Relaxed structures from a DFT study of these cases:
- (3-aminopropyl)triethoxysilane adsorbed on amorphous Si3N4 with 4.3 NH2 and 4.3 NH per nm²
- the reaction APTES → C9H22NO3Si* + H* (by N-H scission, opening one of the surface's Si-N bonds; APTES = (3-aminopropyl)triethoxysilane) on amorphous Si3N4 with 4.3 NH2 and 4.3 NH per nm²
- the reaction APTES → SiC9H23NO3* (in which the surface's N-Si bond parts; APTES = (3-aminopropyl)triethoxysilane) on amorphous Si3N4 with 4.3 NH2 and 4.3 NH per nm²
- the reaction N-H* + APTES → N-Si(OEt)2(C3H8N)* + EtOH (APTES = (3-aminopropyl)triethoxysilane) on amorphous Si3N4 with 4.3 NH2 and 4.3 NH per nm²
- the reaction NH2* + APTES → C9H22NO3Si* + NH3 (APTES = (3-aminopropyl)triethoxysilane) on amorphous Si3N4 with 4.3 NH2 and 4.3 NH per nm²

They can include metastable forms and reference structures, such as a clean host or a free molecule. Learned potentials proposed many of the starting structures, and made any amorphous part.

A slab (C7H45N47O2Si32), relaxed in r2SCAN+rVV10 with the first 39 atoms held:
133
Lattice="10.7284 0 0 0.5929 10.8538 0 0 0 32.5" pbc="T T F"
H 2.188 4.547 6
H 5.754 2.33 6.18
H 10.494 4.26 6.169
H 3.997 7.335 6.398
H 6.981 8.052 6.418
H 3.483 2.948 6.589
H 6.258 10.457 6.727
H 5.228 4.858 6.786
Si 1.007 4.578 6.898
H 1.956 8.568 7.009
H 10.335 1.802 7.178
N 3.734 6.919 7.282
Si 5.192 1.868 7.478
N 3.711 2.662 7.536
N 8.811 6.255 7.483
H 2.967 10.382 7.474
N 5.474 0.144 7.553
H 8.732 0.884 7.606
H 11.187 8.916 7.608
N 0.959 6.191 7.706
Si 7.428 7.49 7.714
N 8.138 0.096 7.828
Si 4.791 5.75 7.882
Si 2.231 7.385 7.867
N 10.335 8.554 8.019
N 1.193 3.546 8.276
Si 10.277 6.88 8.401
N 3.258 10.443 8.433
Si 10.619 2.415 8.501
N 6.178 6.616 8.522
Si 6.696 0.455 8.708
N 6.376 2.136 8.84
Si 2.89 3.427 8.774
Si 9.291 9.658 8.783
Si 8.696 4.95 8.914
N 7.897 8.588 8.904
N 9.094 3.269 8.985
N 3.942 4.813 9.137
N 2.371 7.853 9.543
Si 2.263 0.794 9.619
N 0.541 1.141 9.564
Si 3.485 9.262 9.63
Si 7.494 3.029 9.838
N 9.797 5.963 9.782
N 7.272 4.74 9.89
N 3.077 2.265 9.997
N 4.978 8.624 9.998
Si 6.636 8.919 10.036
Si 6.426 6.2 10.216
N 7.104 10.529 10.339
N 9.646 10.524 10.312
Si 3.925 5.093 10.826
N 3.424 10.557 10.811
Si 10.524 0.272 10.899
Si 1.965 7.072 11.097
N 7.031 7.594 11.101
N 2.304 5.351 11.281
N 5.015 6.282 11.251
Si 10.042 5.747 11.441
N 7.775 2.463 11.463
Si 8.426 10.335 11.504
Si 3.651 2.445 11.622
N 4.635 3.795 11.632
Si 4.705 7.945 11.616
N 0.965 9.691 11.616
N 11.107 7.065 11.728
N 10.532 4.108 11.785
N 3.035 7.989 12.148
N 4.745 1.262 12.196
N 10.471 1.36 12.271
Si 9.436 2.785 12.258
Si 4.377 10.709 12.272
Si 1.449 4.262 12.377
Si 10.64 8.574 12.413
N 8.964 8.862 12.364
Si 6.437 1.76 12.542
N 8.723 6.018 12.497
Si 7.928 7.509 12.536
N 2.216 2.696 12.578
H 4.987 4.04 12.552
N 5.253 9.275 12.596
Si 2.14 9.366 12.843
N 7.374 0.374 12.893
Si 1.262 1.398 13.231
H 8.636 5.35 13.254
N 2.937 10.833 13.321
H 5.824 9.141 13.422
H 7.795 10.641 13.697
N 6.245 2.791 13.925
N 9.041 3.274 13.879
H 6.963 3.514 13.947
N 1.405 5.03 13.926
N 0.86 8.787 13.873
H 1.959 5.867 14.036
N 7.058 7.649 14.038
H 9.878 3.611 14.347
H 6.413 6.901 14.266
H 8.662 2.53 14.451
H 0.962 8.055 14.561
H 1.501 4.42 14.725
N 0.772 1.834 14.835
H 7.662 7.8 14.837
O 5.119 0.767 15.181
H 10.674 1.345 15.157
H 3.325 3.126 15.199
H 4.03 4.725 15.395
H 1.502 1.69 15.523
Si 5.909 2.172 15.495
H 5.17 9.689 15.463
C 3.807 3.792 15.926
H 8.003 1.06 16.099
C 5.461 10.546 16.077
H 8.07 2.782 16.423
O 5.027 3.22 16.391
H 2.84 0.216 16.518
C 7.434 1.894 16.536
H 6.387 10.273 16.601
H 1.969 4.521 16.811
C 3.765 0.014 17.062
C 2.907 4.052 17.115
H 2.672 3.118 17.628
H 4.021 0.883 17.672
H 4.184 10.018 17.726
H 3.405 4.713 17.827
C 7.22 1.655 18.034
H 6.599 0.767 18.199
H 9.102 0.656 18.3
H 6.673 2.493 18.472
H 9.139 2.381 18.652
C 8.536 1.476 18.775
N 8.3 1.281 20.205
H 7.801 0.412 20.358
H 9.178 1.198 20.703

A slab (C7H45N47O2Si32), relaxed in r2SCAN+rVV10 with the first 39 atoms held:
133
Lattice="10.7284 0 0 0.5929 10.8538 0 0 0 32.5" pbc="T T F"
H 2.188 4.547 6
H 5.754 2.33 6.18
H 10.494 4.26 6.169
H 3.997 7.335 6.398
H 6.981 8.052 6.418
H 3.483 2.948 6.589
H 6.258 10.457 6.727
H 5.228 4.858 6.786
Si 1.007 4.578 6.898
H 1.956 8.568 7.009
H 10.335 1.802 7.178
N 3.734 6.919 7.282
Si 5.192 1.868 7.478
N 3.711 2.662 7.536
N 8.811 6.255 7.483
H 2.967 10.382 7.474
N 5.474 0.144 7.553
H 8.732 0.884 7.606
H 11.187 8.916 7.608
N 0.959 6.191 7.706
Si 7.428 7.49 7.714
N 8.138 0.096 7.828
Si 4.791 5.75 7.882
Si 2.231 7.385 7.867
N 10.335 8.554 8.019
N 1.193 3.546 8.276
Si 10.277 6.88 8.401
N 3.258 10.443 8.433
Si 10.619 2.415 8.501
N 6.178 6.616 8.522
Si 6.696 0.455 8.708
N 6.376 2.136 8.84
Si 2.89 3.427 8.774
Si 9.291 9.658 8.783
Si 8.696 4.95 8.914
N 7.897 8.588 8.904
N 9.094 3.269 8.985
N 3.942 4.813 9.137
N 2.371 7.853 9.543
Si 2.268 0.796 9.618
N 0.547 1.142 9.562
Si 3.489 9.26 9.626
Si 7.497 3.027 9.841
N 9.789 5.975 9.786
N 7.275 4.74 9.894
N 3.078 2.266 10.004
N 4.983 8.621 9.992
Si 6.64 8.92 10.04
Si 6.426 6.199 10.217
N 7.102 10.534 10.343
N 9.649 10.54 10.307
Si 3.92 5.087 10.822
N 3.44 10.557 10.802
Si 10.533 0.272 10.897
Si 1.968 7.058 11.101
N 7.027 7.596 11.112
N 5.012 6.277 11.241
N 2.298 5.335 11.285
Si 10.026 5.743 11.441
N 7.783 2.455 11.463
Si 8.431 10.358 11.502
Si 3.643 2.45 11.636
N 4.642 3.785 11.603
Si 4.71 7.939 11.609
N 0.976 9.677 11.59
N 10.509 4.109 11.783
N 0.384 7.043 11.761
N 3.041 7.984 12.14
N 4.737 1.27 12.246
N 10.486 1.348 12.277
Si 9.439 2.768 12.276
N 8.979 8.879 12.339
Si 4.381 10.702 12.264
Si 1.422 4.248 12.395
Si 10.649 8.578 12.403
H 5.079 4.034 12.482
N 8.711 6.027 12.509
Si 7.941 7.533 12.54
Si 6.436 1.777 12.553
N 2.214 2.704 12.594
N 5.256 9.268 12.593
Si 2.151 9.364 12.824
N 7.374 0.388 12.901
Si 1.276 1.394 13.256
H 8.633 5.372 13.279
N 2.948 10.82 13.303
H 5.847 9.128 13.405
H 7.858 10.669 13.725
H 3.784 5.793 13.772
N 6.261 2.86 13.881
N 9.061 3.216 13.918
N 0.862 8.815 13.863
H 7.146 3.362 14.021
N 1.3 4.891 13.989
H 1.151 5.887 14.069
N 7.158 7.769 14.075
H 5.471 5.512 14.179
H 9.907 3.6 14.342
H 8.807 2.417 14.492
H 6.601 7.023 14.467
H 2.011 4.574 14.637
C 4.452 5.525 14.595
H 0.968 8.139 14.606
H 7.8 8.099 14.785
N 0.812 1.774 14.865
O 4.099 4.221 15.042
H 5.626 10.773 14.969
Si 5.216 3.026 15.23
H 0.198 1.088 15.287
H 4.478 7.552 15.317
O 4.244 1.743 15.514
H 1.621 1.893 15.467
C 4.316 6.543 15.707
C 4.741 0.462 15.878
H 3.392 10.424 15.966
H 3.308 6.499 16.126
H 5.639 0.565 16.504
H 6.812 4.368 16.495
H 5.027 6.357 16.516
C 4.259 10.553 16.616
C 6.289 3.422 16.704
H 7.088 2.675 16.793
H 4.627 9.569 16.915
H 3.364 0.242 17.513
H 4.689 4.236 17.91
C 5.518 3.525 18.02
H 5.057 2.564 18.266
H 6.865 4.922 18.933
C 6.393 3.958 19.185
H 7.206 3.237 19.311
N 5.621 3.985 20.426
H 4.89 4.684 20.361
H 6.208 4.256 21.206

A slab (H28N46Si31), relaxed in r2SCAN+rVV10 with the first 39 atoms held:
105
Lattice="10.7284 0 0 0.5929 10.8538 0 0 0 32.5" pbc="T T F"
H 2.188 4.547 6
H 5.754 2.33 6.18
H 10.494 4.261 6.169
H 3.997 7.335 6.398
H 6.981 8.052 6.418
H 3.483 2.948 6.589
H 6.258 10.457 6.727
H 5.228 4.859 6.786
Si 1.007 4.577 6.898
H 1.956 8.568 7.009
H 10.335 1.802 7.179
N 3.734 6.919 7.282
Si 5.192 1.868 7.478
N 3.711 2.662 7.536
N 8.811 6.255 7.483
H 2.967 10.382 7.474
N 5.474 0.144 7.553
H 8.732 0.884 7.606
H 11.187 8.916 7.608
N 0.959 6.191 7.706
Si 7.428 7.49 7.714
N 8.138 0.096 7.828
Si 4.791 5.75 7.882
Si 2.231 7.385 7.867
N 10.335 8.554 8.019
N 1.193 3.546 8.275
Si 10.277 6.88 8.401
N 3.258 10.443 8.433
Si 10.619 2.415 8.501
N 6.178 6.616 8.522
Si 6.697 0.455 8.707
N 6.376 2.136 8.839
Si 2.889 3.427 8.774
Si 9.291 9.658 8.783
Si 8.696 4.95 8.914
N 7.897 8.588 8.904
N 9.094 3.269 8.985
N 3.942 4.813 9.137
N 2.371 7.853 9.543
Si 2.262 0.796 9.616
N 0.54 1.134 9.554
Si 3.483 9.262 9.632
Si 7.498 3.028 9.838
N 9.795 5.968 9.783
N 7.276 4.74 9.895
N 3.073 2.264 10.003
N 4.979 8.627 10
Si 6.638 8.919 10.039
Si 6.425 6.2 10.216
N 7.101 10.533 10.346
N 9.645 10.517 10.317
Si 3.92 5.09 10.826
N 3.426 10.562 10.811
Si 10.534 0.256 10.89
Si 1.964 7.059 11.096
N 7.036 7.593 11.101
N 5.014 6.28 11.247
N 2.294 5.335 11.28
Si 10.032 5.749 11.439
N 7.791 2.455 11.458
Si 8.425 10.342 11.512
Si 3.641 2.448 11.635
N 4.628 3.787 11.608
Si 4.7 7.941 11.612
N 0.971 9.667 11.594
N 11.109 7.056 11.745
N 10.512 4.114 11.788
N 3.033 7.982 12.134
N 4.73 1.269 12.26
N 10.488 1.351 12.257
Si 9.445 2.763 12.264
Si 4.37 10.701 12.271
Si 1.427 4.247 12.386
Si 10.636 8.569 12.423
N 8.96 8.869 12.39
Si 6.45 1.776 12.543
H 5.102 4.007 12.48
N 8.731 6.033 12.514
Si 7.917 7.515 12.547
N 2.207 2.697 12.596
N 5.256 9.273 12.59
Si 2.14 9.338 12.84
N 7.383 0.39 12.902
H 8.545 5.323 13.21
Si 1.262 1.373 13.254
N 2.929 10.805 13.328
H 5.755 9.115 13.459
H 7.845 10.669 13.721
N 6.225 2.9 13.818
N 9.094 3.201 13.914
N 0.892 8.663 13.887
N 1.308 4.881 13.998
N 7.026 7.629 14.036
H 1.077 5.868 14.073
H 7.047 3.356 14.195
H 6.36 6.888 14.222
H 9.847 3.769 14.296
H 8.912 2.422 14.536
H 5.509 2.71 14.502
H 2.12 4.701 14.575
H 0.6 9.275 14.641
N 0.81 1.533 14.905
H 7.619 7.73 14.85
H 0.424 2.407 15.227
H 1.538 1.228 15.536

A slab (C9H51N47O3Si32), relaxed in r2SCAN+rVV10 with the first 39 atoms held:
142
Lattice="10.7284 0 0 0.5929 10.8538 0 0 0 32.5" pbc="T T F"
H 2.188 4.547 6
H 5.754 2.33 6.18
H 10.494 4.26 6.169
H 3.997 7.335 6.398
H 6.981 8.052 6.418
H 3.483 2.948 6.589
H 6.258 10.457 6.727
H 5.228 4.858 6.786
Si 1.007 4.578 6.898
H 1.956 8.568 7.009
H 10.335 1.802 7.178
N 3.734 6.919 7.282
Si 5.192 1.868 7.478
N 3.711 2.662 7.536
N 8.811 6.255 7.483
H 2.967 10.382 7.474
N 5.474 0.144 7.553
H 8.732 0.884 7.606
H 11.187 8.916 7.608
N 0.959 6.191 7.706
Si 7.428 7.49 7.714
N 8.138 0.096 7.828
Si 4.791 5.75 7.882
Si 2.231 7.385 7.867
N 10.335 8.554 8.019
N 1.193 3.546 8.275
Si 10.277 6.88 8.401
N 3.258 10.443 8.433
Si 10.619 2.415 8.501
N 6.178 6.616 8.522
Si 6.696 0.455 8.708
N 6.376 2.136 8.839
Si 2.89 3.427 8.774
Si 9.291 9.658 8.783
Si 8.696 4.95 8.914
N 7.897 8.588 8.904
N 9.094 3.269 8.985
N 3.942 4.813 9.137
N 2.371 7.853 9.543
Si 2.218 0.8 9.606
N 0.509 1.119 9.608
Si 3.45 9.268 9.638
Si 7.498 3.032 9.832
N 9.8 5.986 9.794
N 7.27 4.745 9.883
N 3.059 2.258 9.993
N 4.97 8.689 9.96
Si 6.621 8.942 9.985
Si 6.385 6.186 10.202
N 7.143 10.536 10.32
N 9.746 10.411 10.358
Si 3.888 5.103 10.819
N 3.299 10.555 10.822
Si 10.576 0.189 11.053
Si 1.97 7.119 11.136
N 6.876 7.637 11.114
N 4.975 6.284 11.204
N 2.278 5.386 11.285
N 7.804 2.456 11.444
Si 10.04 5.773 11.456
Si 8.445 10.29 11.48
Si 3.652 2.469 11.606
N 4.633 3.808 11.581
Si 4.801 7.96 11.583
N 10.528 4.142 11.82
N 0.391 7.08 11.841
N 3.098 8.053 12.078
N 4.753 1.263 12.154
N 0.861 9.672 12.185
Si 4.338 10.743 12.235
N 10.51 1.399 12.305
Si 9.452 2.798 12.261
N 8.829 8.799 12.271
Si 1.457 4.303 12.408
N 8.661 6 12.45
Si 6.457 1.762 12.501
H 5.057 4.024 12.481
Si 7.816 7.458 12.529
N 2.246 2.757 12.592
N 5.227 9.315 12.65
Si 10.461 8.467 12.667
H 6.192 9.595 12.793
N 7.354 0.343 12.851
Si 2.33 9.322 13.051
H 8.529 5.28 13.154
N 2.394 0.073 13.324
Si 1.306 1.455 13.254
H 7.928 10.712 13.735
N 6.184 2.855 13.787
N 9.023 3.246 13.894
N 1.496 5.003 13.994
N 6.998 7.417 14.046
H 6.953 3.396 14.152
H 0.876 5.788 14.15
H 6.19 8.003 14.208
H 8.614 2.5 14.445
H 9.86 3.547 14.385
H 6.827 6.496 14.428
N 10.271 8.237 14.364
H 5.541 2.552 14.504
H 2.556 7.571 14.583
N 2.34 8.561 14.581
H 1.384 4.318 14.733
H 9.338 8.053 14.706
N 0.864 1.871 14.876
H 10.993 7.878 14.961
H 4.697 9.421 15.14
H 8.704 0.558 15.203
H 10.751 1.432 15.225
H 1.629 1.661 15.511
H 3.855 3.927 15.471
H 2.169 10.248 15.756
C 2.23 9.164 15.89
H 7.825 9.591 15.982
O 6.194 0.515 16.236
C 4.744 9.39 16.235
C 8.602 0.37 16.274
O 3.72 1.42 16.41
H 1.308 8.859 16.41
H 5.287 3.665 16.495
C 4.203 3.801 16.499
H 5.576 8.711 16.465
C 7.89 10.519 16.566
H 10.034 10.592 16.571
H 8.653 1.317 16.816
H 3.489 7.729 16.85
C 3.425 8.822 16.779
Si 4.699 0.191 16.85
H 3.977 4.719 17.047
C 3.52 2.626 17.162
H 2.44 2.797 17.208
H 7.847 10.246 17.628
H 3.219 9.181 17.794
H 3.877 2.486 18.186
O 4.749 0.223 18.491
H 5.53 9.042 18.863
C 5.598 10.004 19.385
H 6.622 10.1 19.764
H 3.592 9.932 20.165
C 4.613 10.05 20.532
H 4.089 0.152 21.051
H 4.82 9.25 21.245

A slab (H28N46Si31), relaxed in r2SCAN+rVV10 with the first 39 atoms held:
105
Lattice="10.7284 0 0 0.5929 10.8538 0 0 0 32.5" pbc="T T F"
H 2.188 4.547 6
H 5.754 2.33 6.18
H 10.494 4.26 6.169
H 3.997 7.335 6.398
H 6.981 8.052 6.418
H 3.483 2.948 6.589
H 6.258 10.457 6.727
H 5.228 4.858 6.786
Si 1.007 4.578 6.898
H 1.956 8.568 7.009
H 10.335 1.802 7.178
N 3.734 6.919 7.282
Si 5.192 1.868 7.478
N 3.711 2.662 7.536
N 8.811 6.255 7.483
H 2.967 10.382 7.474
N 5.474 0.144 7.553
H 8.732 0.884 7.606
H 11.187 8.916 7.608
N 0.959 6.191 7.706
Si 7.428 7.49 7.714
N 8.138 0.096 7.828
Si 4.791 5.75 7.882
Si 2.231 7.385 7.867
N 10.335 8.554 8.019
N 1.193 3.546 8.276
Si 10.277 6.88 8.401
N 3.258 10.443 8.433
Si 10.619 2.415 8.501
N 6.178 6.616 8.522
Si 6.696 0.455 8.708
N 6.376 2.136 8.84
Si 2.89 3.427 8.774
Si 9.291 9.658 8.783
Si 8.696 4.95 8.914
N 7.897 8.588 8.904
N 9.094 3.269 8.985
N 3.942 4.813 9.137
N 2.371 7.853 9.543
Si 2.26 0.795 9.617
N 0.538 1.134 9.558
Si 3.486 9.26 9.628
Si 7.498 3.029 9.837
N 9.798 5.966 9.785
N 7.273 4.739 9.89
N 3.068 2.265 10.006
N 4.98 8.625 9.998
Si 6.639 8.917 10.039
Si 6.424 6.198 10.215
N 7.101 10.53 10.345
N 9.645 10.518 10.317
Si 3.917 5.095 10.823
N 3.429 10.558 10.805
Si 10.525 0.267 10.897
Si 1.964 7.065 11.1
N 7.036 7.588 11.097
N 5.013 6.281 11.246
N 2.291 5.342 11.269
Si 10.037 5.743 11.444
N 7.791 2.458 11.457
Si 8.424 10.338 11.511
Si 3.645 2.45 11.634
N 4.625 3.793 11.604
Si 4.704 7.942 11.613
N 0.966 9.681 11.612
N 10.528 4.112 11.801
N 11.111 7.051 11.762
N 3.036 7.987 12.145
N 4.741 1.272 12.245
N 10.482 1.357 12.265
Si 9.441 2.778 12.272
Si 4.383 10.704 12.258
Si 1.447 4.258 12.395
Si 10.637 8.575 12.422
N 8.958 8.862 12.376
Si 6.454 1.778 12.537
H 5.098 4.014 12.475
N 8.722 6.017 12.503
Si 7.92 7.504 12.539
N 2.221 2.7 12.612
N 5.269 9.276 12.581
Si 2.147 9.365 12.839
N 7.385 0.391 12.9
Si 1.264 1.386 13.24
H 8.608 5.333 13.243
N 2.953 10.826 13.313
H 5.755 9.115 13.457
H 7.84 10.667 13.717
N 6.21 2.891 13.816
N 9.044 3.228 13.906
N 0.861 8.811 13.875
N 1.406 4.956 13.975
H 1.444 5.963 14.034
N 7.036 7.622 14.034
H 6.982 3.435 14.175
H 6.409 6.855 14.245
H 9.885 3.567 14.371
H 8.684 2.463 14.464
H 5.46 2.739 14.47
H 0.953 8.146 14.629
H 1.992 4.528 14.674
H 7.626 7.778 14.842
N 0.753 1.729 14.851
H 10.656 1.213 15.124
H 1.472 1.548 15.541

A slab (C9H48N46O3Si32), relaxed in r2SCAN+rVV10 with the first 39 atoms held:
138
Lattice="10.7284 0 0 0.5929 10.8538 0 0 0 32.5" pbc="T T F"
H 2.188 4.547 6
H 5.754 2.33 6.18
H 10.494 4.26 6.169
H 3.997 7.335 6.398
H 6.981 8.052 6.418
H 3.483 2.948 6.589
H 6.258 10.457 6.727
H 5.228 4.858 6.786
Si 1.007 4.578 6.898
H 1.956 8.568 7.009
H 10.335 1.802 7.178
N 3.734 6.919 7.282
Si 5.192 1.868 7.478
N 3.711 2.662 7.536
N 8.811 6.255 7.483
H 2.967 10.382 7.474
N 5.474 0.144 7.553
H 8.732 0.884 7.606
H 11.187 8.916 7.608
N 0.959 6.191 7.706
Si 7.428 7.49 7.714
N 8.138 0.096 7.828
Si 4.791 5.75 7.882
Si 2.231 7.385 7.867
N 10.335 8.554 8.019
N 1.193 3.546 8.276
Si 10.277 6.88 8.401
N 3.258 10.443 8.433
Si 10.619 2.415 8.501
N 6.178 6.616 8.522
Si 6.696 0.455 8.708
N 6.376 2.136 8.84
Si 2.89 3.427 8.774
Si 9.291 9.658 8.783
Si 8.696 4.95 8.914
N 7.897 8.588 8.904
N 9.094 3.269 8.985
N 3.942 4.813 9.137
N 2.371 7.853 9.543
Si 2.259 0.798 9.614
N 0.539 1.141 9.562
Si 3.479 9.264 9.638
Si 7.495 3.031 9.838
N 9.797 5.967 9.783
N 7.275 4.744 9.896
N 3.077 2.263 9.999
N 4.982 8.657 10.041
Si 6.645 8.914 10.037
Si 6.415 6.2 10.217
N 7.104 10.528 10.348
N 9.651 10.526 10.307
Si 3.915 5.085 10.824
N 3.414 10.565 10.809
Si 10.528 0.271 10.901
Si 1.97 7.057 11.107
N 7.01 7.595 11.107
N 4.998 6.279 11.231
N 2.294 5.328 11.289
Si 10.033 5.75 11.443
N 7.785 2.462 11.457
Si 8.434 10.333 11.501
Si 3.657 2.438 11.625
N 4.638 3.783 11.599
Si 4.72 7.935 11.636
N 0.961 9.682 11.616
N 10.511 4.108 11.784
N 0.385 7.05 11.753
N 4.749 1.249 12.226
N 3.036 7.982 12.151
N 10.482 1.361 12.274
Si 9.432 2.771 12.268
N 8.948 8.85 12.338
Si 4.377 10.692 12.257
Si 1.426 4.224 12.38
Si 10.626 8.571 12.412
Si 6.458 1.759 12.542
H 5.103 4.026 12.466
N 8.752 6.043 12.533
N 2.229 2.686 12.595
Si 7.893 7.504 12.558
N 5.25 9.248 12.691
Si 2.138 9.356 12.846
N 7.424 0.394 12.889
H 8.476 5.267 13.124
Si 1.264 1.373 13.254
N 2.955 10.815 13.318
H 4.995 9.043 13.66
H 7.934 10.675 13.715
N 6.195 2.819 13.857
N 9.025 3.264 13.888
N 0.843 8.794 13.87
N 1.288 4.845 13.996
N 7.019 7.382 14.03
H 1.01 5.816 14.064
H 6.866 3.501 14.17
H 9.822 3.708 14.339
H 5.333 2.791 14.375
H 6.499 8.138 14.44
H 8.612 2.568 14.495
H 3.094 6.909 14.521
H 2.086 4.678 14.595
H 0.934 8.114 14.61
H 7.484 6.849 14.752
N 0.804 1.622 14.871
H 10.585 1.87 15.099
H 6.553 10.329 15.085
H 5.251 5.982 15.26
H 2.764 1.624 15.54
C 3.461 7.132 15.526
O 4.081 8.428 15.451
H 1.663 10.123 15.842
C 1.764 1.827 15.936
C 4.44 6.073 15.983
H 3.933 5.106 16.061
H 2.6 7.175 16.208
C 6.376 10.409 16.164
H 6.442 1.595 16.309
H 1.759 2.873 16.277
O 4.997 10.73 16.356
H 7.713 0.393 16.585
H 6.606 9.434 16.613
Si 3.9 9.552 16.638
C 6.66 0.629 16.765
C 2.201 10.279 16.783
H 4.849 6.325 16.962
C 1.517 0.917 17.14
H 0.514 1.134 17.53
H 1.672 9.681 17.536
H 6.5 0.699 17.842
H 2.223 1.188 17.933
O 4.298 8.726 18.008
C 4.223 9.321 19.298
H 4.937 10.151 19.364
H 3.22 9.738 19.462
H 5.529 7.863 20.187
H 3.811 7.456 20.284
C 4.53 8.273 20.343
H 4.485 8.705 21.344

A slab (C9H48N46O3Si32), relaxed in r2SCAN+rVV10 with the first 39 atoms held:
138
Lattice="10.7284 0 0 0.5929 10.8538 0 0 0 32.5" pbc="T T F"
H 2.188 4.547 6
H 5.754 2.33 6.18
H 10.494 4.26 6.169
H 3.997 7.335 6.398
H 6.981 8.052 6.418
H 3.483 2.948 6.589
H 6.258 10.457 6.727
H 5.228 4.858 6.786
Si 1.007 4.578 6.898
H 1.956 8.568 7.009
H 10.335 1.802 7.178
N 3.734 6.919 7.282
Si 5.192 1.868 7.478
N 3.711 2.662 7.536
N 8.811 6.255 7.483
H 2.967 10.382 7.474
N 5.474 0.144 7.553
H 8.732 0.884 7.606
H 11.187 8.916 7.608
N 0.959 6.191 7.706
Si 7.428 7.49 7.714
N 8.138 0.096 7.828
Si 4.791 5.75 7.882
Si 2.231 7.385 7.867
N 10.335 8.554 8.019
N 1.193 3.546 8.276
Si 10.277 6.88 8.401
N 3.258 10.443 8.433
Si 10.619 2.415 8.501
N 6.178 6.616 8.522
Si 6.696 0.455 8.708
N 6.376 2.136 8.84
Si 2.89 3.427 8.774
Si 9.291 9.658 8.783
Si 8.696 4.95 8.914
N 7.897 8.588 8.904
N 9.094 3.269 8.985
N 3.942 4.813 9.137
N 2.371 7.853 9.543
Si 2.257 0.797 9.614
N 0.537 1.139 9.563
Si 3.479 9.263 9.638
Si 7.496 3.031 9.837
N 9.797 5.967 9.783
N 7.276 4.744 9.897
N 3.074 2.262 9.998
N 4.983 8.657 10.041
Si 6.645 8.915 10.037
Si 6.416 6.2 10.217
N 7.103 10.528 10.348
N 9.649 10.523 10.311
Si 3.914 5.086 10.823
N 3.412 10.564 10.808
Si 10.526 0.27 10.904
Si 1.969 7.058 11.107
N 7.011 7.596 11.107
N 4.999 6.279 11.231
N 2.293 5.329 11.288
Si 10.032 5.751 11.443
N 7.787 2.461 11.456
Si 8.431 10.334 11.507
Si 3.653 2.439 11.623
N 4.635 3.783 11.598
Si 4.721 7.935 11.635
N 0.959 9.682 11.622
N 10.509 4.108 11.785
N 11.112 7.052 11.753
N 3.038 7.982 12.148
N 4.747 1.252 12.224
N 10.481 1.36 12.276
Si 9.432 2.771 12.269
Si 4.378 10.693 12.255
Si 1.424 4.225 12.38
Si 10.626 8.57 12.42
N 8.946 8.852 12.351
Si 6.454 1.765 12.536
H 5.099 4.024 12.466
N 8.755 6.045 12.536
N 2.227 2.686 12.594
Si 7.891 7.504 12.561
N 5.251 9.249 12.689
Si 2.141 9.354 12.844
N 7.412 0.398 12.893
H 8.47 5.266 13.119
Si 1.265 1.371 13.254
N 2.957 10.814 13.317
H 4.995 9.046 13.659
H 7.867 10.672 13.708
N 6.19 2.839 13.841
N 9.026 3.26 13.89
N 0.856 8.784 13.873
N 1.287 4.845 13.996
N 7.009 7.363 14.027
H 1.009 5.816 14.064
H 6.876 3.499 14.166
H 9.819 3.712 14.339
H 5.341 2.795 14.38
H 6.458 8.095 14.44
H 8.623 2.557 14.498
H 3.11 6.908 14.52
H 2.088 4.681 14.591
H 0.953 8.101 14.61
H 7.465 6.822 14.747
N 0.813 1.614 14.875
H 10.602 1.888 15.106
H 6.584 10.165 15.122
H 5.251 5.936 15.244
H 2.78 1.605 15.525
C 3.481 7.116 15.526
O 4.121 8.403 15.464
H 1.711 10.12 15.817
C 1.785 1.813 15.931
C 4.445 6.038 15.972
H 3.923 5.08 16.05
H 6.498 1.529 16.151
H 2.622 7.165 16.209
C 6.414 10.344 16.19
H 1.789 2.859 16.274
O 5.038 10.693 16.361
H 7.761 0.341 16.51
C 6.714 0.603 16.685
H 6.636 9.409 16.72
Si 3.927 9.527 16.651
C 2.23 10.264 16.77
H 4.864 6.28 16.949
C 1.545 0.901 17.136
H 0.546 1.116 17.533
H 1.679 9.663 17.503
H 6.572 0.767 17.755
H 2.257 1.171 17.924
O 4.29 8.694 18.025
H 4.555 0.186 19.151
C 4.061 9.184 19.34
H 3.077 9.667 19.399
H 6.125 9.675 19.711
C 5.144 10.148 19.78
H 4.035 8.312 20
H 4.982 10.457 20.815
